Relaxed structures from a DFT study of SiMeCl3 adsorbed on hydroxylated α-Al2O3(0001), with 15.3 bridging OH per nm²

They can include metastable forms and reference structures, such as a clean host or a free molecule. Learned potentials proposed many of the starting structures, and made any amorphous part.

The free adsorbate (CCl3H3Si), relaxed in r2SCAN+rVV10:
8
CCl3H3Si
Si 0.501 0.475 0.384
C -0.665 -0.63 -0.508
H -0.455 -1.672 -0.263
H -0.561 -0.494 -1.585
H -1.692 -0.401 -0.222
Cl 0.32 0.234 2.4
Cl 0.124 2.429 -0.066
Cl 2.428 0.059 -0.141

A slab (Al49CCl3H24O84Si), relaxed in r2SCAN+rVV10 with the first 35 atoms held:
162
Lattice="12.5758 0 0 -6.2879 10.891 0 0 0 28" pbc="T T F"
Al 0.001 0 5
Al 8.085 1.556 5
Al 3.594 3.112 5
Al -0.897 4.668 5
Al 7.187 6.224 5
Al 2.696 7.78 5
Al -1.796 9.335 5
O 11.002 0.59 5.137
O 1.299 1.069 5.137
O 3.871 1.453 5.137
O 6.511 2.146 5.137
O 9.383 2.625 5.137
O -0.621 3.009 5.137
O 2.019 3.702 5.137
O 4.892 4.181 5.137
O 7.464 4.565 5.137
O -2.472 5.258 5.137
O 0.401 5.737 5.137
O 2.972 6.121 5.137
O 5.612 6.814 5.137
O -4.091 7.293 5.137
O -1.519 7.677 5.137
O 1.121 8.369 5.137
O 3.994 8.848 5.137
O 6.565 9.233 5.137
O -3.37 9.925 5.137
O -0.498 10.404 5.137
O 2.074 10.789 5.137
Al 5.391 1.038 6.002
Al 0.899 2.594 6.002
Al 8.984 4.149 6.002
Al 4.492 5.705 6.002
Al 0.001 7.261 6.002
Al -4.49 8.817 6.002
Al 3.594 10.373 6.002
Al 2.696 0.519 6.281
Al 10.78 2.075 6.281
Al 6.289 3.631 6.281
Al 1.797 5.187 6.281
Al -2.695 6.743 6.281
Al 5.39 8.298 6.281
Al 0.899 9.854 6.281
O 4.275 0.065 7.281
O 6.789 0.559 7.278
O 9.598 0.933 7.279
O -0.216 1.622 7.282
O 2.297 2.116 7.28
O 5.107 2.488 7.278
O 7.869 3.177 7.28
O 10.383 3.671 7.278
O 0.615 4.045 7.28
O 3.375 4.732 7.281
O 5.89 5.226 7.277
O 8.699 5.6 7.279
O -1.114 6.289 7.28
O 1.399 6.783 7.278
O 4.207 7.156 7.278
O 6.971 7.845 7.28
O -3.092 8.338 7.278
O -0.283 8.712 7.279
O 2.478 9.401 7.28
O 4.992 9.895 7.279
O -4.774 10.269 7.279
Al -0.897 4.668 8.149
Al 8.086 1.554 8.152
Al 3.596 3.11 8.15
Al 7.186 6.222 8.151
Al 2.696 7.778 8.151
Al -1.795 9.333 8.151
Al -6.287 10.89 8.152
Al 5.389 1.038 8.611
Al 0.895 2.595 8.612
Al 8.979 4.15 8.612
Al 4.489 5.706 8.612
Al -0.002 7.263 8.612
Al -4.494 8.816 8.611
Al 3.591 10.373 8.613
O 8.36 0.121 9.464
O 11.186 0.479 9.47
O 1.112 0.966 9.467
O 3.868 1.675 9.46
O 6.694 2.034 9.467
O 9.197 2.521 9.467
O -0.621 3.233 9.468
O 2.197 3.587 9.481
O 4.703 4.074 9.463
O 7.461 4.788 9.463
O -2.289 5.146 9.466
O 0.214 5.633 9.466
O 2.968 6.342 9.463
O 5.798 6.703 9.461
O 8.299 7.188 9.466
O -1.522 7.899 9.464
O 1.305 8.258 9.468
O 3.806 8.743 9.464
O 6.564 9.457 9.463
O -3.187 9.812 9.467
O -0.684 10.299 9.467
Al 2.695 0.515 10.379
Al 10.779 2.073 10.39
Al 6.289 3.629 10.391
Al 1.797 5.187 10.393
Al -2.696 6.741 10.388
Al 5.391 8.297 10.387
Al 0.901 9.853 10.388
Al 12.554 0.02 10.725
Al 8.061 1.578 10.724
Al 3.576 3.128 10.719
Al -0.924 4.687 10.714
Al 7.163 6.243 10.721
Al 2.675 7.8 10.722
Al -1.818 9.354 10.723
O 6.936 0.443 11.608
H 4.831 0.595 11.643
O 9.602 1.101 11.57
O -0.424 1.54 11.634
O 2.462 1.992 11.625
O 5.114 2.653 11.565
O 7.658 3.098 11.629
O -2.046 3.556 11.609
O 0.61 4.229 11.596
O 3.177 4.649 11.633
O 6.027 5.117 11.593
H 3.932 5.264 11.642
O 8.704 5.766 11.566
O -1.321 6.208 11.628
O 1.554 6.666 11.614
H -0.573 6.83 11.643
O 4.219 7.321 11.553
O 6.763 7.764 11.628
O -2.944 8.223 11.61
O -0.277 8.876 11.567
O 2.271 9.32 11.629
O 5.139 9.779 11.607
O -4.766 10.436 11.566
O -2.216 10.878 11.627
H 0.328 2.156 11.67
H 8.406 3.717 11.656
H 7.516 8.378 11.653
H 3.026 9.932 11.654
H 7.324 0.163 12.441
H 2.914 1.651 12.402
H -1.646 3.272 12.435
H 1.959 6.413 12.448
H -2.553 7.938 12.44
H 5.514 9.489 12.441
H 9.767 1.359 12.476
H 5.281 2.907 12.473
H 0.689 4.633 12.461
H 6.359 4.855 12.454
H 8.866 6.016 12.475
H 4.402 7.509 12.473
H -0.104 9.125 12.474
H -4.605 10.696 12.472
H 2.224 3.51 13.565
C 2.161 3.498 14.656
Cl 5.329 3.985 14.816
Cl 3.185 6.534 14.752
H 2.303 2.478 15.018
H 1.171 3.837 14.972
Si 3.447 4.594 15.359
Cl 3.39 4.594 17.398

A slab (Al49CCl3H24O84Si), relaxed in r2SCAN+rVV10 with the first 35 atoms held:
162
Lattice="12.5758 0 0 -6.2879 10.891 0 0 0 28" pbc="T T F"
Al 0.001 0 5
Al 8.085 1.556 5
Al 3.594 3.112 5
Al -0.897 4.668 5
Al 7.187 6.224 5
Al 2.696 7.78 5
Al -1.796 9.335 5
O 11.002 0.59 5.137
O 1.299 1.069 5.137
O 3.871 1.453 5.137
O 6.511 2.146 5.137
O 9.383 2.625 5.137
O -0.621 3.009 5.137
O 2.019 3.702 5.137
O 4.892 4.181 5.137
O 7.464 4.565 5.137
O -2.472 5.258 5.137
O 0.401 5.737 5.137
O 2.972 6.121 5.137
O 5.612 6.814 5.137
O -4.091 7.293 5.137
O -1.519 7.677 5.137
O 1.121 8.369 5.137
O 3.994 8.848 5.137
O 6.565 9.233 5.137
O -3.37 9.925 5.137
O -0.498 10.404 5.137
O 2.074 10.789 5.137
Al 5.391 1.038 6.002
Al 0.899 2.594 6.002
Al 8.984 4.149 6.002
Al 4.492 5.705 6.002
Al 0.001 7.261 6.002
Al -4.49 8.817 6.002
Al 3.594 10.373 6.002
Al 2.696 0.519 6.281
Al 10.78 2.075 6.281
Al 6.289 3.631 6.281
Al 1.798 5.187 6.281
Al -2.694 6.743 6.281
Al 5.39 8.299 6.281
Al 0.899 9.854 6.281
O 4.275 0.066 7.281
O 6.789 0.559 7.278
O 9.597 0.933 7.279
O -0.216 1.621 7.28
O 2.298 2.115 7.278
O 5.106 2.489 7.279
O 7.868 3.177 7.281
O 10.381 3.671 7.278
O 0.615 4.045 7.278
O 3.377 4.733 7.281
O 5.89 5.227 7.278
O 8.7 5.601 7.279
O -1.115 6.289 7.281
O 1.399 6.783 7.279
O 4.208 7.156 7.279
O 6.97 7.845 7.281
O -3.092 8.338 7.278
O -0.283 8.712 7.28
O 2.478 9.4 7.281
O 4.992 9.894 7.278
O -4.775 10.268 7.279
Al -0.897 4.666 8.149
Al 0.001 -0.001 8.151
Al 8.086 1.555 8.151
Al 3.594 3.11 8.151
Al 7.187 6.222 8.15
Al 2.696 7.778 8.152
Al -1.795 9.334 8.15
Al 5.387 1.038 8.612
Al 0.896 2.594 8.611
Al 8.98 4.15 8.612
Al 4.489 5.706 8.612
Al -0.002 7.261 8.611
Al -4.494 8.818 8.611
Al 3.59 10.373 8.612
O 8.361 0.121 9.465
O 11.184 0.478 9.467
O 1.112 0.964 9.465
O 3.869 1.676 9.464
O 6.694 2.033 9.467
O 9.196 2.52 9.465
O -0.624 3.232 9.459
O 2.204 3.589 9.466
O 4.706 4.077 9.466
O 7.462 4.789 9.463
O -2.289 5.146 9.47
O 0.214 5.631 9.465
O 2.97 6.344 9.464
O 5.796 6.702 9.468
O 8.299 7.188 9.466
O -1.521 7.9 9.465
O 1.303 8.257 9.47
O 3.806 8.743 9.467
O 6.563 9.456 9.464
O -3.187 9.814 9.468
O -0.684 10.3 9.467
Al 2.695 0.518 10.388
Al 10.779 2.073 10.388
Al 6.289 3.629 10.387
Al 1.799 5.185 10.387
Al -2.695 6.742 10.386
Al 5.39 8.297 10.388
Al 0.9 9.853 10.388
Al 12.553 0.02 10.721
Al 8.063 1.576 10.722
Al 3.571 3.132 10.722
Al -0.917 4.682 10.717
Al 7.163 6.244 10.72
Al 2.673 7.799 10.725
Al -1.818 9.358 10.721
O 6.938 0.442 11.611
O 9.602 1.106 11.575
O -0.423 1.541 11.624
O 2.446 2 11.612
H 0.329 2.157 11.646
O 5.112 2.655 11.568
O 7.659 3.097 11.624
O -2.039 3.557 11.61
O 0.626 4.209 11.557
O 3.171 4.654 11.628
O 6.041 5.111 11.612
O 8.707 5.771 11.57
O -1.309 6.213 11.621
O 1.547 6.667 11.611
H -0.553 6.827 11.624
O 4.214 7.322 11.568
O 6.764 7.764 11.629
O -2.946 8.226 11.606
H 7.514 8.383 11.648
O -0.279 8.878 11.572
O 2.272 9.321 11.63
O 5.139 9.779 11.607
O -4.77 10.436 11.57
O -2.22 10.877 11.63
H 4.82 0.602 11.651
H 8.414 3.709 11.656
H 3.925 5.268 11.651
H 3.024 9.936 11.654
H 7.338 0.163 12.438
H 2.844 1.716 12.438
H -1.641 3.261 12.434
H 6.437 4.829 12.44
H 1.938 6.371 12.436
H -2.568 7.963 12.448
H 5.525 9.501 12.441
H 9.762 1.382 12.477
H 5.28 2.915 12.474
H 0.794 4.41 12.477
H 8.835 6.028 12.482
H 4.384 7.575 12.475
H -0.114 9.154 12.473
H -4.611 10.706 12.473
H -1.603 6.294 13.759
Cl 8.788 3.873 14.658
Cl -0.535 3.362 14.794
C -1.74 6.314 14.848
H -2.584 6.955 15.112
H -0.837 6.715 15.311
Si -2.043 4.603 15.426
Cl -2.132 4.486 17.46

A slab (Al49CCl3H24O84Si), relaxed in r2SCAN+rVV10 with the first 35 atoms held:
162
Lattice="12.5758 0 0 -6.2879 10.891 0 0 0 28" pbc="T T F"
Al 0.001 0 5
Al 8.085 1.556 5
Al 3.594 3.112 5
Al -0.897 4.668 5
Al 7.187 6.224 5
Al 2.696 7.78 5
Al -1.796 9.335 5
O 11.002 0.59 5.137
O 1.299 1.069 5.137
O 3.871 1.453 5.137
O 6.511 2.146 5.137
O 9.383 2.625 5.137
O -0.621 3.009 5.137
O 2.019 3.702 5.137
O 4.892 4.181 5.137
O 7.464 4.565 5.137
O -2.472 5.258 5.137
O 0.401 5.737 5.137
O 2.972 6.121 5.137
O 5.612 6.814 5.137
O -4.091 7.293 5.137
O -1.519 7.677 5.137
O 1.121 8.369 5.137
O 3.994 8.848 5.137
O 6.565 9.233 5.137
O -3.37 9.925 5.137
O -0.498 10.404 5.137
O 2.074 10.789 5.137
Al 5.391 1.038 6.002
Al 0.899 2.594 6.002
Al 8.984 4.149 6.002
Al 4.492 5.705 6.002
Al 0.001 7.261 6.002
Al -4.49 8.817 6.002
Al 3.594 10.373 6.002
Al 2.695 0.519 6.28
Al 10.78 2.075 6.281
Al 6.289 3.631 6.281
Al 1.797 5.187 6.281
Al -2.695 6.742 6.281
Al 5.391 8.299 6.281
Al 0.899 9.854 6.281
O 4.276 0.066 7.28
O 6.789 0.559 7.278
O 9.597 0.932 7.279
O -0.216 1.621 7.28
O 2.297 2.115 7.278
O 5.106 2.489 7.279
O 7.868 3.177 7.28
O 10.382 3.671 7.277
O 0.615 4.045 7.279
O 3.377 4.733 7.28
O 5.89 5.227 7.278
O 8.699 5.6 7.278
O -1.114 6.29 7.28
O 1.399 6.784 7.28
O 4.208 7.156 7.279
O 6.97 7.845 7.28
O -3.091 8.338 7.278
O -0.283 8.712 7.28
O 2.478 9.4 7.282
O 4.992 9.894 7.279
O -4.775 10.268 7.278
Al -0.898 4.666 8.149
Al 8.086 1.555 8.151
Al 3.594 3.11 8.151
Al 7.188 6.222 8.152
Al 2.697 7.778 8.152
Al -1.795 9.335 8.15
Al -6.287 10.89 8.151
Al 5.387 1.039 8.611
Al 0.895 2.594 8.611
Al 8.98 4.151 8.612
Al 4.49 5.706 8.611
Al -0.003 7.262 8.61
Al -4.494 8.817 8.611
Al 3.591 10.374 8.612
O 8.36 0.12 9.465
O 11.185 0.479 9.469
O 1.112 0.965 9.466
O 3.868 1.676 9.464
O 6.694 2.033 9.469
O 9.196 2.52 9.465
O -0.624 3.233 9.46
O 2.204 3.589 9.466
O 4.705 4.075 9.466
O 7.46 4.788 9.461
O -2.286 5.148 9.463
O 0.215 5.634 9.466
O 2.971 6.344 9.464
O 5.796 6.701 9.469
O 8.297 7.186 9.463
O -1.519 7.9 9.467
O 1.301 8.255 9.477
O 3.806 8.743 9.467
O 6.563 9.457 9.463
O -3.186 9.815 9.465
O -0.684 10.301 9.467
Al 2.694 0.517 10.388
Al 10.78 2.075 10.39
Al 6.29 3.629 10.387
Al 1.798 5.183 10.382
Al -2.698 6.739 10.388
Al 5.393 8.297 10.387
Al 0.9 9.854 10.387
Al 12.553 0.023 10.723
Al 8.063 1.578 10.722
Al 3.572 3.13 10.722
Al -0.919 4.687 10.718
Al 7.165 6.243 10.724
Al 2.675 7.799 10.725
Al -1.822 9.354 10.719
O 6.944 0.442 11.618
H 4.816 0.605 11.648
O 9.603 1.101 11.57
O -0.425 1.544 11.629
O 2.447 2 11.609
O 5.114 2.652 11.567
O 7.662 3.099 11.627
O -2.052 3.562 11.598
H 8.415 3.714 11.645
O 0.625 4.21 11.556
O 3.176 4.653 11.628
O 6.039 5.11 11.611
H 3.936 5.26 11.643
O 8.708 5.764 11.56
O -1.317 6.211 11.628
O 1.563 6.66 11.626
H -0.573 6.836 11.616
O 4.217 7.323 11.569
O 6.764 7.765 11.628
O -2.954 8.225 11.594
H 7.521 8.376 11.647
O -0.283 8.887 11.585
O 2.273 9.321 11.631
O 5.141 9.779 11.61
O -4.77 10.437 11.568
O -2.219 10.875 11.629
H 0.324 2.162 11.652
H 3.028 9.933 11.651
H 7.37 0.157 12.431
H 2.836 1.718 12.441
H 6.434 4.827 12.439
H 2.013 6.328 12.408
H 5.539 9.495 12.437
H 9.775 1.364 12.474
H 5.283 2.908 12.473
H -1.69 3.31 12.451
H 0.775 4.439 12.473
H 8.897 5.981 12.473
H 4.389 7.583 12.473
H -2.625 7.955 12.454
H -0.162 9.255 12.461
H -4.604 10.695 12.474
H 0.209 7.322 13.575
C 0.178 7.368 14.665
Cl -0.68 4.275 14.76
Cl -2.97 6.706 14.79
H -0.069 8.384 14.982
H 1.166 7.12 15.059
Si -1.06 6.2 15.343
Cl -1.024 6.223 17.384

A slab (Al49CCl3H24O84Si), relaxed in r2SCAN+rVV10 with the first 35 atoms held:
162
Lattice="12.5758 0 0 -6.2879 10.891 0 0 0 28" pbc="T T F"
Al 0.001 0 5
Al 8.085 1.556 5
Al 3.594 3.112 5
Al -0.897 4.668 5
Al 7.187 6.224 5
Al 2.696 7.78 5
Al -1.796 9.335 5
O 11.002 0.59 5.137
O 1.299 1.069 5.137
O 3.871 1.453 5.137
O 6.511 2.146 5.137
O 9.383 2.625 5.137
O -0.621 3.009 5.137
O 2.019 3.702 5.137
O 4.892 4.181 5.137
O 7.464 4.565 5.137
O -2.472 5.258 5.137
O 0.401 5.737 5.137
O 2.972 6.121 5.137
O 5.612 6.814 5.137
O -4.091 7.293 5.137
O -1.519 7.677 5.137
O 1.121 8.369 5.137
O 3.994 8.848 5.137
O 6.565 9.233 5.137
O -3.37 9.925 5.137
O -0.498 10.404 5.137
O 2.074 10.789 5.137
Al 5.391 1.038 6.002
Al 0.899 2.594 6.002
Al 8.984 4.149 6.002
Al 4.492 5.705 6.002
Al 0.001 7.261 6.002
Al -4.49 8.817 6.002
Al 3.594 10.373 6.002
Al 2.696 0.519 6.281
Al 10.78 2.075 6.281
Al 6.289 3.631 6.281
Al 1.797 5.187 6.281
Al -2.694 6.742 6.281
Al 5.391 8.299 6.281
Al 0.899 9.854 6.281
O 4.275 0.066 7.281
O 6.788 0.559 7.277
O 9.597 0.933 7.278
O -0.216 1.621 7.28
O 2.297 2.115 7.278
O 5.106 2.489 7.278
O 7.869 3.178 7.28
O 10.382 3.671 7.279
O 0.615 4.045 7.28
O 3.377 4.733 7.281
O 5.891 5.227 7.278
O 8.7 5.601 7.279
O -1.114 6.289 7.282
O 1.399 6.783 7.28
O 4.208 7.156 7.279
O 6.971 7.845 7.281
O -3.091 8.338 7.279
O -0.283 8.712 7.28
O 2.478 9.4 7.281
O 4.992 9.894 7.278
O -4.775 10.268 7.279
Al 8.085 1.555 8.15
Al 2.697 7.778 8.149
Al 3.594 3.11 8.151
Al -0.898 4.666 8.152
Al 7.189 6.222 8.151
Al -1.795 9.335 8.151
Al -6.287 10.89 8.151
Al 5.387 1.038 8.611
Al 0.895 2.593 8.612
Al 8.981 4.15 8.612
Al 4.49 5.706 8.611
Al -0.003 7.262 8.613
Al -4.493 8.817 8.611
Al 3.59 10.375 8.612
O 8.357 0.119 9.461
O 11.187 0.479 9.466
O 1.112 0.965 9.467
O 3.868 1.677 9.464
O 6.694 2.037 9.462
O 9.196 2.519 9.465
O -0.623 3.232 9.465
O 2.203 3.589 9.468
O 4.704 4.077 9.467
O 7.462 4.789 9.464
O -2.288 5.146 9.469
O 0.213 5.633 9.467
O 2.971 6.345 9.463
O 5.797 6.701 9.467
O 8.299 7.188 9.467
O -1.519 7.9 9.468
O 1.302 8.256 9.476
O 3.806 8.743 9.466
O 6.564 9.456 9.462
O -3.187 9.813 9.468
O -0.686 10.298 9.465
Al 2.695 0.517 10.388
Al 10.779 2.072 10.39
Al 6.289 3.629 10.386
Al 1.796 5.184 10.381
Al -2.694 6.741 10.39
Al 5.393 8.298 10.385
Al 0.897 9.855 10.392
Al 12.554 0.021 10.721
Al 8.062 1.577 10.719
Al 3.57 3.131 10.723
Al -0.921 4.686 10.725
Al 7.165 6.244 10.723
Al 2.676 7.799 10.718
Al -1.819 9.355 10.722
O 6.927 0.449 11.588
H 4.822 0.602 11.641
O 9.602 1.097 11.558
O -0.425 1.538 11.632
O 2.446 1.999 11.611
O 5.112 2.656 11.568
O 7.659 3.096 11.627
O -2.048 3.555 11.608
O 0.623 4.212 11.567
O 3.172 4.655 11.629
O 6.04 5.111 11.612
H 3.93 5.263 11.643
O 8.705 5.767 11.569
O -1.321 6.208 11.633
O 1.559 6.664 11.619
O 4.217 7.321 11.566
O 6.761 7.764 11.629
O -2.944 8.223 11.611
O -0.28 8.887 11.588
O 2.277 9.323 11.631
O 5.136 9.778 11.6
H 3.026 9.945 11.642
O -4.77 10.433 11.568
O -2.219 10.877 11.628
H 0.327 2.154 11.656
H 8.415 3.707 11.652
H -0.57 6.824 11.662
H 7.511 8.382 11.654
H 2.842 1.712 12.437
H -1.676 3.267 12.444
H 6.442 4.82 12.434
H 1.986 6.329 12.412
H -2.549 7.941 12.439
H 5.505 9.512 12.445
H 7.254 0.216 12.459
H 9.771 1.296 12.478
H 5.282 2.913 12.474
H 0.786 4.467 12.474
H 8.873 6.024 12.475
H 4.413 7.565 12.47
H -0.154 9.213 12.48
H -4.603 10.688 12.475
H 2.192 8.199 13.622
C 2.296 8.074 14.705
Cl 4.015 10.771 14.732
H 3.198 7.503 14.933
Cl 0.706 10.817 14.919
H 1.428 7.538 15.095
Si 2.385 9.752 15.429
Cl 2.493 9.714 17.465
